Relaxed point defects in AsAl2S2Li (I-4m2)

Each is one defect in a periodic cell, named by the atoms that it adds and removes. Nearby atoms may have rearranged, and its site needn't be the most stable one. Unless it was free, the lattice is the bulk crystal's, which may come from another functional.

Ge in place of one As atom (Al18As8GeLi9S18, charge +3), relaxed in r2SCAN+rVV10:
54
Lattice="11.4878 0 0 0 11.4878 0 5.7439 5.7439 8.4091" pbc="T T T"
As 7.629 0.004 0.004
As 7.666 3.829 0.019
As 7.66 7.659 0.015
As 3.338 11.502 0.047
Al 7.604 9.564 1.447
Al 7.626 1.931 1.456
Al 3.723 1.981 1.526
Al 7.663 5.748 1.456
Al 11.555 5.728 1.481
Al 3.825 5.752 1.456
Al 3.702 9.528 1.513
Al 11.548 1.95 1.736
Al 11.516 9.487 1.714
S 5.677 1.838 2.672
S 5.736 5.75 2.719
S 9.623 5.752 2.684
S 5.657 9.66 2.667
S 9.539 9.669 2.733
S 9.555 13.339 2.744
S 1.928 5.759 2.76
S 13.387 9.566 2.943
S 13.418 13.469 2.964
Li 5.709 3.784 4.051
Li 9.693 3.823 4.091
Li 5.711 7.727 4.054
Li 9.701 7.697 4.088
Li 5.727 11.5 4.209
Li 13.391 3.951 4.326
Li 13.387 7.591 4.314
Li 9.591 11.508 4.295
Li 13.457 11.515 4.378
S 7.7 3.702 5.402
S 7.708 7.732 5.402
S 7.629 11.467 5.647
S 3.907 7.64 5.658
S 11.434 7.642 5.721
S 11.483 11.482 5.715
S 3.904 15.288 5.657
S 11.43 15.326 5.722
S 15.395 11.462 5.762
Al 7.669 5.715 6.341
Al 15.184 5.72 6.774
Al 11.376 5.744 6.936
Al 7.717 9.547 6.867
Al 7.709 13.389 6.87
Al 15.31 9.536 6.986
Al 11.495 9.578 6.986
Al 11.49 13.394 6.984
Al 15.306 13.396 6.981
Ge 6.299 5.8 8.387
As 5.809 9.434 8.377
As 9.556 9.567 8.404
As 9.55 13.418 8.401
As 5.799 13.504 8.376

Ge in place of one As atom (Al50As24GeLi25S50, charge -1), relaxed in r2SCAN+rVV10:
150
Lattice="-9.5731 -9.5731 -8.4091 -9.5731 9.5731 -8.4091 9.5731 -9.5731 -8.4091" pbc="T T T"
S -11.506 -7.63 -22.457
S -7.636 -7.63 -22.458
Li -7.656 -9.574 -21.04
Li -11.491 -5.724 -21.017
Li -7.653 -5.725 -21.018
S -5.747 -9.572 -19.556
S -13.405 -5.736 -19.551
S -9.574 -5.74 -19.555
S -5.744 -5.736 -19.552
Al -1.903 -15.331 -18.285
Al -5.742 -11.489 -18.28
Al -1.915 -11.489 -18.284
Al -9.574 -7.659 -18.279
Al -5.742 -7.656 -18.28
Al -1.915 -7.655 -18.285
Al -13.412 -3.821 -18.271
Al -9.573 -3.827 -18.274
Al -5.736 -3.822 -18.271
Al -1.902 -3.813 -18.286
As -0.001 -15.318 -16.808
As -3.828 -11.49 -16.82
As -7.657 -7.658 -16.818
As -3.827 -7.658 -16.821
As -11.489 -3.829 -16.816
As -7.658 -3.828 -16.816
As -3.82 -3.82 -16.818
As -0.001 -3.832 -16.808
As -11.479 -0.002 -16.812
As -7.668 -0.002 -16.812
Al 0.002 -17.279 -15.363
Al -3.82 -13.414 -15.365
Al 0.002 -13.404 -15.373
Al -7.658 -9.575 -15.356
Al -3.826 -9.574 -15.361
Al 0.002 -9.574 -15.363
Al -11.488 -5.743 -15.355
Al -7.655 -5.743 -15.355
Al -3.821 -5.736 -15.365
Al 0.002 -5.746 -15.373
Al -11.488 -1.916 -15.351
Al -7.655 -1.916 -15.35
Al 0.002 -1.871 -15.364
Al -15.328 -1.904 -15.349
Al -3.815 -1.903 -15.349
S -5.735 -13.406 -14.086
S -1.91 -13.391 -14.082
S 1.914 -13.391 -14.082
S -5.739 -9.575 -14.082
S -1.911 -9.576 -14.08
S 1.916 -9.576 -14.08
S -1.91 -5.76 -14.083
S 1.914 -5.76 -14.083
S -9.571 -5.749 -14.08
S -5.735 -5.744 -14.085
S -13.395 -1.918 -14.075
S -9.571 -1.919 -14.074
S -5.747 -1.919 -14.075
S -13.395 1.915 -14.075
S -9.571 1.915 -14.073
S -5.747 1.915 -14.075
S -1.933 -1.948 -14.049
S 1.937 -1.948 -14.049
Li -5.722 -11.492 -12.62
Li -1.91 -11.485 -12.615
Li 1.911 -11.485 -12.614
Li -9.573 -7.657 -12.594
Li -5.722 -7.654 -12.62
Li -1.91 -7.662 -12.615
Li 1.911 -7.662 -12.615
Li -13.403 -3.831 -12.613
Li -9.572 -3.833 -12.61
Li -5.742 -3.831 -12.613
Li -1.918 -3.85 -12.608
Li 1.92 -3.85 -12.609
Li -13.405 0 -12.616
Li -9.572 0 -12.613
Li -5.74 0 -12.617
Li -1.916 -0.001 -12.632
Li -13.403 3.831 -12.613
Li -9.572 3.833 -12.61
Li -5.742 3.831 -12.613
S -7.627 -11.506 -11.18
S -7.627 -7.638 -11.181
S -11.491 -3.825 -11.151
S -7.658 -3.825 -11.151
S -11.491 0.001 -11.153
S -7.658 0 -11.153
S -11.491 3.827 -11.151
S -7.658 3.826 -11.151
S -3.816 -11.484 -11.146
S -0.002 -11.485 -11.148
S 3.813 -11.484 -11.145
S -3.815 -7.66 -11.146
S -0.002 -7.658 -11.148
S 3.812 -7.66 -11.145
S -3.831 -3.835 -11.143
S -0.001 -3.831 -11.145
S 3.829 -3.835 -11.143
S -3.829 0.001 -11.147
S -0.002 0.001 -11.15
Al -7.7 -9.572 -9.863
Al -3.828 -9.573 -9.854
Al 0 -9.572 -9.865
Al 3.826 -9.572 -9.854
Al 7.698 -9.572 -9.863
Al -7.673 -5.758 -9.877
Al -3.839 -5.75 -9.862
Al -0.001 -5.744 -9.865
Al 3.837 -5.75 -9.862
Al -7.661 -1.916 -9.875
Al -3.833 -1.916 -9.871
Al -0.001 -1.913 -9.87
Al -7.661 1.917 -9.876
Al -3.833 1.917 -9.871
Al -7.673 5.76 -9.877
As -5.741 -9.575 -8.419
As 5.74 -9.575 -8.419
As -5.754 -5.756 -8.409
As 5.752 -5.756 -8.409
As -1.916 -5.748 -8.407
As 1.915 -5.748 -8.406
As -9.574 -1.908 -8.415
As -5.747 -1.917 -8.412
As -1.917 -1.918 -8.409
As 1.916 -1.918 -8.409
As -9.574 1.906 -8.416
As -5.747 1.915 -8.412
As -1.917 1.915 -8.409
As -5.755 5.753 -8.41
Al -5.749 -3.841 -6.956
Al -5.744 -0.002 -6.953
Al -5.749 3.837 -6.956
Al -5.755 -7.674 -6.94
Al -1.914 -7.661 -6.942
Al 1.918 -7.661 -6.941
Al 5.759 -7.674 -6.94
Al -1.915 -3.833 -6.946
Al 1.918 -3.833 -6.946
Al -1.912 -0.002 -6.947
S -3.834 -3.833 -5.676
S 0.002 -3.829 -5.671
S -3.831 -0.002 -5.673
S 0.002 -0.002 -5.668
S -3.834 3.828 -5.676
Li -3.851 -1.919 -4.211
Li 0.001 -1.916 -4.185
Li -3.851 1.919 -4.211
S -1.95 -1.932 -2.771
S -1.949 1.935 -2.771
Ge -0.001 -0.001 -0.004

Ge in place of one As atom (Al50As24GeLi25S50, charge +1, atomic moments summing to 1 μB), relaxed in r2SCAN+rVV10:
150
Lattice="-9.5731 -9.5731 -8.4091 -9.5731 9.5731 -8.4091 9.5731 -9.5731 -8.4091" pbc="T T T"
S -7.634 -11.488 -22.421
S -7.633 -7.654 -22.418
Li -7.642 -9.569 -20.966
Li -11.499 -5.717 -20.984
Li -7.646 -5.716 -20.985
S -5.727 -13.406 -19.55
S -9.575 -5.734 -19.554
S -5.726 -9.572 -19.547
S -5.728 -5.738 -19.549
Al -1.925 -15.334 -18.284
Al -5.74 -11.488 -18.273
Al -1.911 -11.493 -18.275
Al -9.574 -7.651 -18.276
Al -5.741 -7.657 -18.273
Al -1.911 -7.657 -18.274
Al -13.405 -3.824 -18.276
Al -9.575 -3.823 -18.273
Al -5.744 -3.825 -18.277
Al -1.926 -3.817 -18.286
As -3.824 -11.492 -16.817
As 0 -11.514 -16.81
As -7.659 -7.66 -16.818
As -3.825 -7.657 -16.816
As 0 -7.636 -16.809
As -11.492 -3.825 -16.819
As -7.656 -3.826 -16.819
As -3.828 -3.827 -16.817
As -15.385 0.001 -16.815
As -3.763 -0.001 -16.813
Al -3.823 -13.405 -15.359
Al 0.001 -13.441 -15.355
Al -7.651 -9.575 -15.358
Al -3.821 -9.575 -15.361
Al 0.002 -9.575 -15.355
Al -11.488 -5.743 -15.361
Al -7.656 -5.744 -15.361
Al -3.823 -5.745 -15.359
Al 0.001 -5.707 -15.357
Al -11.489 -1.918 -15.354
Al -7.659 -1.919 -15.354
Al -15.321 -1.927 -15.348
Al -3.827 -1.929 -15.347
Al 0 -17.247 -15.201
Al 0 -1.902 -15.204
S -1.908 -13.419 -14.081
S 1.91 -13.418 -14.081
S -5.733 -9.575 -14.082
S -1.912 -9.573 -14.079
S 1.915 -9.573 -14.079
S -13.406 -5.726 -14.086
S -9.572 -5.729 -14.087
S -5.737 -5.727 -14.087
S -1.907 -5.728 -14.081
S 1.909 -5.727 -14.081
S -13.408 -1.907 -14.08
S -9.573 -1.911 -14.078
S -5.74 -1.908 -14.079
S -13.406 1.905 -14.08
S -9.573 1.908 -14.078
S -5.74 1.905 -14.081
S -1.939 -1.915 -14.014
S -1.939 1.917 -14.01
Li -5.711 -11.5 -12.655
Li -9.569 -7.646 -12.663
Li -5.71 -7.646 -12.655
Li -1.91 -11.489 -12.621
Li 1.916 -11.488 -12.62
Li -1.91 -7.653 -12.621
Li 1.916 -7.652 -12.621
Li -13.391 -3.822 -12.61
Li -9.572 -3.826 -12.615
Li -5.753 -3.824 -12.609
Li -1.926 -3.85 -12.578
Li 1.927 -3.849 -12.578
Li -13.393 0.001 -12.606
Li -9.572 0.001 -12.611
Li -5.752 0.001 -12.606
Li -1.932 0.003 -12.556
Li -13.392 3.824 -12.61
Li -9.571 3.826 -12.616
Li -5.752 3.825 -12.61
S -3.835 -11.483 -11.153
S 0 -11.486 -11.152
S 3.836 -11.483 -11.152
S -3.834 -7.661 -11.153
S 0.001 -7.657 -11.152
S 3.836 -7.662 -11.153
S -11.499 -7.639 -11.219
S -7.644 -7.639 -11.22
S -11.476 -3.844 -11.138
S -7.671 -3.841 -11.138
S -3.848 -3.831 -11.14
S -0.002 -3.835 -11.147
S -11.481 -0.001 -11.142
S -7.668 0 -11.141
S -3.851 0.002 -11.137
S -0.002 0.002 -11.141
S -11.477 3.84 -11.139
S -7.671 3.841 -11.138
S -3.848 3.835 -11.138
Al -7.651 -9.574 -10.017
Al 7.65 -9.574 -10.015
Al -3.85 -9.572 -9.89
Al -0.001 -9.572 -9.888
Al 3.849 -9.573 -9.888
Al -7.648 -5.76 -9.878
Al -3.832 -5.746 -9.869
Al -0.001 -5.747 -9.867
Al 3.83 -5.747 -9.87
Al -7.663 -1.918 -9.864
Al -3.834 -1.914 -9.862
Al -0.001 -1.919 -9.867
Al -7.663 1.917 -9.864
Al -3.834 1.917 -9.861
Al -7.649 5.758 -9.878
As -1.931 -9.574 -8.41
As 1.929 -9.574 -8.41
As -9.572 -5.847 -8.41
As 1.918 -5.75 -8.413
As -5.747 -5.749 -8.408
As -1.919 -5.75 -8.413
As 5.745 -5.749 -8.409
As -5.75 -1.919 -8.405
As -1.915 -1.915 -8.409
As 1.915 -1.915 -8.41
As -5.75 1.917 -8.405
As -1.915 1.914 -8.408
As -5.748 5.746 -8.408
As -9.573 5.845 -8.412
Al -1.914 -3.833 -6.954
Al 1.917 -3.832 -6.955
Al -5.747 -0.001 -6.95
Al -1.915 -7.656 -6.946
Al 1.914 -7.656 -6.946
Al -5.748 -7.646 -6.936
Al 5.748 -7.647 -6.937
Al -5.747 -3.832 -6.948
Al -1.918 -0.002 -6.948
Al -5.748 3.83 -6.948
S -3.831 -3.85 -5.679
S 3.836 -3.85 -5.68
S 0.002 -3.849 -5.68
S -3.835 -0.002 -5.672
S 0.002 -0.002 -5.676
Li 0.003 -1.929 -4.255
Li -3.855 -1.928 -4.244
Li -3.854 1.927 -4.244
S -1.926 -1.935 -2.808
S 1.928 -1.935 -2.81
Ge -0.001 0.002 -0.02

Ge in place of one As atom (Al50As24GeLi25S50, atomic moments summing to 0.5 μB), relaxed in r2SCAN+rVV10:
150
Lattice="-9.5731 -9.5731 -8.4091 -9.5731 9.5731 -8.4091 9.5731 -9.5731 -8.4091" pbc="T T T"
S -11.497 -7.619 -22.434
S -7.642 -7.617 -22.431
Li -7.662 -9.578 -21.024
Li -11.499 -5.713 -21.001
Li -7.656 -5.708 -20.998
S -5.748 -9.583 -19.556
S -9.58 -5.74 -19.551
S -5.74 -5.745 -19.55
Al -1.898 -15.318 -18.279
Al -5.743 -11.495 -18.276
Al -1.916 -11.493 -18.282
Al -9.576 -7.661 -18.279
Al -5.749 -7.667 -18.279
Al -1.919 -7.67 -18.281
Al -13.423 -3.829 -18.273
Al -9.581 -3.83 -18.273
Al -5.74 -3.833 -18.273
Al -1.909 -3.847 -18.279
As -3.813 -15.327 -16.819
As 0.002 -15.295 -16.803
As -3.828 -11.496 -16.818
As -7.663 -7.66 -16.819
As -3.834 -7.668 -16.82
As -0.006 -3.851 -16.805
As -11.502 -3.824 -16.824
As -7.661 -3.828 -16.821
As -3.823 -3.833 -16.818
As -15.416 0.001 -16.811
As -3.733 -0.005 -16.812
Ge 0 -0.005 -16.713
Al -3.823 -13.41 -15.359
Al -0.002 -13.381 -15.357
Al -7.661 -9.576 -15.361
Al -3.831 -9.581 -15.357
Al -0.003 -9.575 -15.354
Al -3.829 -5.752 -15.359
Al -0.006 -5.767 -15.357
Al -11.498 -5.738 -15.365
Al -7.664 -5.743 -15.362
Al -11.504 -1.915 -15.358
Al -7.658 -1.917 -15.357
Al 0.007 -17.201 -15.31
Al -0.015 -1.952 -15.307
Al -15.356 -1.922 -15.341
Al -3.806 -1.931 -15.343
S -1.916 -13.389 -14.075
S 1.912 -13.385 -14.075
S -5.748 -9.58 -14.08
S -1.919 -9.58 -14.074
S 1.912 -9.573 -14.074
S -1.92 -5.768 -14.074
S 1.908 -5.763 -14.076
S -9.583 -5.726 -14.091
S -5.748 -5.74 -14.085
S -13.421 -1.907 -14.089
S -9.581 -1.907 -14.089
S -5.74 -1.908 -14.088
S -13.413 1.905 -14.089
S -9.571 1.903 -14.088
S -5.731 1.903 -14.089
S -1.94 -1.961 -14.02
S 1.918 -1.958 -14.026
Li -9.58 -7.639 -12.651
Li -5.749 -11.501 -12.63
Li -1.93 -11.485 -12.605
Li 1.917 -11.48 -12.605
Li -5.742 -7.654 -12.634
Li -1.924 -7.674 -12.605
Li 1.924 -7.668 -12.605
Li -1.922 -3.873 -12.589
Li 1.921 -3.866 -12.593
Li -13.406 -3.824 -12.618
Li -9.577 -3.821 -12.616
Li -5.743 -3.825 -12.618
Li -13.412 -0.004 -12.614
Li -9.576 -0.003 -12.612
Li -5.739 -0.001 -12.613
Li -1.916 0.001 -12.615
Li -13.408 3.82 -12.618
Li -9.574 3.816 -12.617
Li -5.746 3.818 -12.618
S -11.481 -7.645 -11.186
S -7.669 -7.631 -11.189
S -11.488 -3.832 -11.154
S -7.658 -3.822 -11.155
S -11.494 -0.009 -11.156
S -7.656 0.003 -11.157
S -11.491 3.815 -11.155
S -7.662 3.826 -11.154
S -3.854 -11.485 -11.142
S -0.007 -11.49 -11.149
S 3.843 -11.489 -11.143
S -3.85 -7.665 -11.142
S 0.001 -7.663 -11.149
S 3.848 -7.668 -11.142
S -3.836 -3.836 -11.142
S 0.003 -3.842 -11.142
S 3.838 -3.841 -11.141
S -3.828 0.001 -11.147
S -0.002 -0.004 -11.144
S -3.843 3.834 -11.142
Al -7.746 -9.565 -9.963
Al 7.746 -9.586 -9.962
Al -3.887 -9.575 -9.865
Al -0.002 -9.577 -9.875
Al 3.883 -9.579 -9.866
Al 0.005 -5.751 -9.863
Al 3.846 -5.752 -9.863
Al -7.669 -5.733 -9.868
Al -3.837 -5.746 -9.863
Al -7.658 -1.908 -9.874
Al -3.829 -1.914 -9.87
Al -0.001 -1.92 -9.87
Al -7.661 1.914 -9.873
Al -3.835 1.915 -9.869
Al -7.678 5.739 -9.871
As -1.94 -9.574 -8.415
As 1.937 -9.576 -8.415
As 1.926 -5.754 -8.413
As -5.753 -5.742 -8.409
As -1.916 -5.749 -8.412
As -9.574 -1.903 -8.415
As -5.744 -1.91 -8.411
As -1.916 -1.918 -8.409
As 1.913 -1.921 -8.409
As -9.575 1.901 -8.415
As -5.749 1.919 -8.41
As -1.919 1.915 -8.411
As -5.764 5.749 -8.409
Al -1.917 -3.834 -6.952
Al 1.918 -3.839 -6.955
Al -1.92 -0.001 -6.952
Al -1.92 -7.659 -6.948
Al 1.925 -7.662 -6.948
Al 5.779 -7.655 -6.931
Al -5.774 -7.645 -6.934
Al -5.751 -3.825 -6.95
Al -5.751 0.005 -6.949
Al -5.756 3.833 -6.95
S -3.833 -3.836 -5.675
S 0.002 -3.849 -5.682
S 3.832 -3.843 -5.675
S -3.834 0.002 -5.671
S -0.004 -0.001 -5.673
S -3.838 3.838 -5.676
Li -3.838 -1.924 -4.225
Li 0 -1.937 -4.241
Li -3.832 1.922 -4.222
S -1.91 -1.948 -2.779
S 1.9 -1.933 -2.776

Ge in place of one As atom (Al50As24GeLi25S50, charge +2, atomic moments summing to 0.5 μB), relaxed in r2SCAN+rVV10:
150
Lattice="-9.5731 -9.5731 -8.4091 -9.5731 9.5731 -8.4091 9.5731 -9.5731 -8.4091" pbc="T T T"
S -7.642 -11.493 -22.396
S -7.641 -7.651 -22.395
Li -11.502 -5.707 -20.965
Li -7.647 -5.707 -20.965
Li -7.641 -9.572 -20.94
S -5.723 -13.409 -19.549
S -5.723 -9.573 -19.539
S -9.574 -5.74 -19.548
S -5.723 -5.738 -19.549
Al -1.925 -15.319 -18.287
Al -5.739 -11.49 -18.269
Al -1.914 -11.488 -18.272
Al -9.574 -7.656 -18.267
Al -5.739 -7.656 -18.269
Al -1.914 -7.659 -18.272
Al -13.406 -3.832 -18.274
Al -9.574 -3.827 -18.278
Al -5.743 -3.833 -18.274
Al -1.926 -3.828 -18.288
As -3.822 -15.322 -16.819
As -3.826 -11.488 -16.813
As -0.001 -11.513 -16.811
As -7.656 -7.656 -16.817
As -3.826 -7.658 -16.812
As -0.001 -7.633 -16.811
As -11.491 -3.825 -16.824
As -7.658 -3.825 -16.824
As -3.821 -3.823 -16.818
As -15.472 0 -16.796
As -11.527 0 -16.812
As -7.622 0 -16.812
As -3.676 -0.001 -16.796
Ge 0.001 -0.001 -16.75
Al -3.826 -13.4 -15.358
Al -7.657 -9.573 -15.365
Al -3.822 -9.573 -15.354
Al -0.001 -9.573 -15.353
Al -11.494 -5.739 -15.365
Al -7.655 -5.739 -15.365
Al -3.828 -5.746 -15.358
Al -0.001 -13.434 -15.349
Al -0.001 -5.714 -15.348
Al -15.342 -1.946 -15.329
Al -11.495 -1.929 -15.349
Al -7.654 -1.928 -15.35
Al -3.807 -1.947 -15.328
Al -0.002 -17.189 -15.163
Al -0.002 -1.954 -15.166
S -1.912 -13.424 -14.08
S 1.911 -13.424 -14.08
S -5.744 -9.573 -14.085
S -1.913 -9.573 -14.073
S 1.911 -9.573 -14.073
S -13.408 -5.715 -14.087
S -9.575 -5.709 -14.1
S -5.741 -5.715 -14.087
S -1.914 -5.721 -14.079
S 1.911 -5.72 -14.079
S -13.42 -1.895 -14.084
S -9.574 -1.9 -14.084
S -5.73 -1.895 -14.085
S -13.42 1.898 -14.085
S -9.574 1.902 -14.084
S -5.728 1.897 -14.085
S -1.934 -1.92 -13.987
S -1.934 1.923 -13.986
Li -5.719 -11.505 -12.682
Li -9.574 -7.63 -12.711
Li -5.718 -7.642 -12.682
Li -1.919 -11.492 -12.63
Li 1.917 -11.492 -12.629
Li -1.918 -7.654 -12.63
Li 1.917 -7.654 -12.63
Li -1.929 -3.864 -12.557
Li 1.927 -3.864 -12.557
Li -13.394 -3.818 -12.611
Li -9.574 -3.82 -12.62
Li -5.754 -3.818 -12.611
Li -13.397 0.001 -12.595
Li -9.574 0.001 -12.604
Li -5.752 0.002 -12.595
Li -13.394 3.819 -12.61
Li -9.574 3.821 -12.619
Li -5.754 3.819 -12.61
Li -1.934 0.002 -12.531
S -3.856 -11.486 -11.154
S -0.001 -11.487 -11.16
S 3.855 -11.487 -11.154
S -3.856 -7.66 -11.154
S -0.001 -7.659 -11.16
S 3.855 -7.66 -11.155
S -11.484 -7.63 -11.236
S -7.664 -7.629 -11.236
S -11.475 -3.839 -11.14
S -7.673 -3.839 -11.141
S -3.852 -3.835 -11.139
S -0.001 -3.833 -11.14
S -11.481 0 -11.14
S -7.667 0 -11.14
S -3.852 0.001 -11.13
S -0.001 0.001 -11.135
S -11.475 3.838 -11.14
S -7.673 3.839 -11.14
S -3.852 3.836 -11.139
Al -7.68 -9.574 -10.104
Al -3.885 -9.573 -9.916
Al -0.001 -9.573 -9.913
Al 3.884 -9.573 -9.916
Al -7.65 -5.746 -9.878
Al -3.832 -5.74 -9.866
Al -0.001 -5.746 -9.87
Al 3.831 -5.741 -9.866
Al -7.661 -1.915 -9.864
Al -3.837 -1.917 -9.86
Al -0.001 -1.916 -9.859
Al -7.661 1.915 -9.863
Al -3.837 1.918 -9.86
Al -7.65 5.746 -9.877
As -9.574 -5.839 -8.412
As -5.753 -5.749 -8.41
As -1.918 -5.748 -8.415
As 1.916 -5.748 -8.416
As -5.75 -1.914 -8.404
As -1.92 -1.917 -8.409
As 1.917 -1.917 -8.409
As -5.751 1.916 -8.403
As -1.919 1.918 -8.408
As -5.754 5.75 -8.409
As -9.576 5.838 -8.41
Al -1.92 -3.833 -6.956
Al 1.918 -3.833 -6.957
Al -1.919 0.001 -6.957
Al -5.769 -7.624 -6.921
Al -1.921 -7.643 -6.941
Al 1.92 -7.643 -6.941
Al 5.767 -7.626 -6.921
Al -5.749 -3.826 -6.95
Al -5.753 0.001 -6.945
Al -5.748 3.827 -6.948
S -3.836 -3.857 -5.679
S -0.001 -3.862 -5.691
S 3.833 -3.857 -5.679
S -3.832 0 -5.676
S -0.002 0 -5.68
Li -3.856 -1.932 -4.272
Li 0 -1.943 -4.301
Li -3.856 1.932 -4.273
S -1.91 -1.944 -2.826
S 1.909 -1.944 -2.826
Al -1.894 -0.001 -1.694
